Relaxed structures from a DFT study of an ordered monolayer of the thiol C11H25NS (R-SH → RS* + H*, R = 11-aminoundecyl, H* on a surface anion) on bare α-Al2O3(0001)

They can include metastable forms, forms that only their symmetry keeps from distorting, and reference structures, such as a clean host or a free molecule. Many lattices were held, and may come from another functional. Learned potentials proposed many of the starting structures, and made any amorphous part.

A slab (16 Al, 11 C, 25 H, 1 N, 24 O and 1 S atoms), relaxed in rev-vdW-DF2 with the first 10 atoms held:
78
Lattice="2.6948 7.7793 0 -4.4914 1.5559 0 0 0 42" pbc="T T F"
Al -4.49 1.556 1
Al -0.897 4.668 1
O -1.574 0.59 1.137
O -3.192 2.625 1.137
O -0.621 3.009 1.137
O -2.472 5.258 1.137
O 0.401 5.737 1.137
O -1.519 7.677 1.137
Al -3.592 4.149 2.002
Al 0.001 7.261 2.002
Al -1.791 2.083 2.304
Al 1.794 5.179 2.302
O -0.239 1.611 3.323
O -2.212 3.669 3.28
O 0.595 4.07 3.309
O -1.095 6.285 3.294
O 1.436 6.787 3.323
O -0.269 8.703 3.304
Al -4.446 1.561 4.241
Al -0.946 4.646 4.222
Al 0.023 7.255 4.517
Al 0.868 2.612 4.674
O -2.287 5.175 5.449
O -3.398 2.526 5.489
O -0.645 3.271 5.509
O 0.255 5.767 5.604
O -1.435 7.855 5.568
O 1.236 8.189 5.661
Al -2.7 6.642 6.503
Al -1.79 2.194 6.67
Al -4.424 1.739 6.892
Al -0.922 4.664 6.928
Al -0.039 7.327 7.092
O -1.296 6.27 7.64
O -2.96 1.158 7.687
O -0.361 1.67 7.697
O -2.133 3.646 7.682
O 0.637 4.278 7.668
O 1.564 6.742 7.723
Al 0.883 2.703 8.47
H 1.706 6.402 8.632
H -2.757 2.132 10.28
H -0.753 0.36 10.644
S 0.935 2.877 10.644
C -3.266 2.663 11.103
H -1.186 7.675 11.369
C -0.068 0.41 11.515
H 0.857 5.981 11.799
H -2.554 2.688 11.946
C -1.648 8.353 12.114
H -0.587 1.044 12.258
C 1.549 6.177 12.643
H -2.214 5.706 12.783
H -0.916 8.431 12.942
H -0.229 4.134 13.043
H 1.033 6.916 13.288
C -2.736 6.438 13.427
C 0.438 4.277 13.914
H -3.342 3.792 13.954
H -1.372 2.209 14.177
H -2.064 6.626 14.288
C 0.614 2.936 14.626
H -0.079 4.987 14.588
H -0.009 0.256 15.012
C -0.708 2.302 15.06
H 0.179 7.941 15.22
H -3.217 4.622 15.507
C -0.544 0.928 15.71
H -1.235 2.984 15.755
H 1.535 6.021 16.097
C 0.824 8.062 16.11
H 0.109 1.02 16.6
H -2.419 0.96 16.795
C 0.99 6.7 16.774
N -0.321 6.096 17.053
H -0.22 5.15 17.426
H -0.832 6.646 17.749
H 1.627 6.817 17.68

A slab (16 Al, 11 C, 25 H, 1 N, 24 O and 1 S atoms), relaxed in rev-vdW-DF2 with the first 10 atoms held:
78
Lattice="2.6948 7.7793 0 -4.4914 1.5559 0 0 0 42" pbc="T T F"
Al -4.49 1.556 1
Al -0.897 4.668 1
O -1.574 0.59 1.137
O -3.192 2.625 1.137
O -0.621 3.009 1.137
O -2.472 5.258 1.137
O 0.401 5.737 1.137
O -1.519 7.677 1.137
Al -3.592 4.149 2.002
Al 0.001 7.261 2.002
Al -1.794 2.076 2.302
Al 1.796 5.186 2.3
O -0.216 1.624 3.306
O -2.194 3.676 3.295
O 0.618 4.047 3.31
O -1.118 6.288 3.302
O 1.404 6.777 3.292
O -0.283 8.71 3.294
Al -0.903 4.668 4.191
Al -1.79 9.329 4.188
Al 0.897 2.605 4.649
Al -0.001 7.253 4.612
O -3.345 2.523 5.496
O -0.653 3.241 5.501
O -2.287 5.139 5.55
O 0.227 5.647 5.508
O -1.501 7.888 5.523
O 1.31 8.248 5.481
Al -1.771 2.037 6.415
Al 1.797 5.192 6.541
Al -4.462 1.593 6.795
Al -0.882 4.703 6.782
O -0.373 1.604 7.566
O 0.617 4.252 7.642
O -2.934 1.186 7.678
O -1.284 6.212 7.701
O 1.601 6.708 7.696
O -2.054 3.621 7.871
Al 0.017 7.291 7.908
Al 0.765 2.676 8.346
H -1.593 3.254 8.684
H -4.215 1.945 9.961
H 0.544 8.4 10.328
S 0.082 2.786 10.448
C -0.073 0.984 10.82
H 1.65 6.208 11.1
C -1.481 0.555 11.214
H -0.802 6.227 11.393
H -3.875 2.346 11.657
C 1.212 6.93 11.818
H -1.896 1.273 11.945
C -0.158 6.427 12.274
H -1.975 4.359 12.577
H 0.545 4.412 12.565
H 1.894 6.936 12.689
H -0.669 7.22 12.854
C -0.045 5.16 13.121
C -1.392 4.547 13.501
H -0.656 2.522 13.662
H -3.197 2.469 13.759
H 0.537 5.383 14.038
H -1.983 5.264 14.101
C -1.241 3.236 14.274
C -2.572 2.595 14.667
H 0.84 8.334 14.696
H -1.674 8.226 14.827
H -0.633 3.414 15.185
H -3.138 3.287 15.32
C -2.419 1.24 15.358
C -1.057 8.371 15.733
H -0.332 6.336 15.78
H -1.796 1.362 16.266
C -0.901 7.023 16.428
H -1.63 9.057 16.387
N -2.215 6.414 16.681
H -2.115 5.475 17.072
H 1.745 5.413 17.358
H -0.292 7.163 17.35
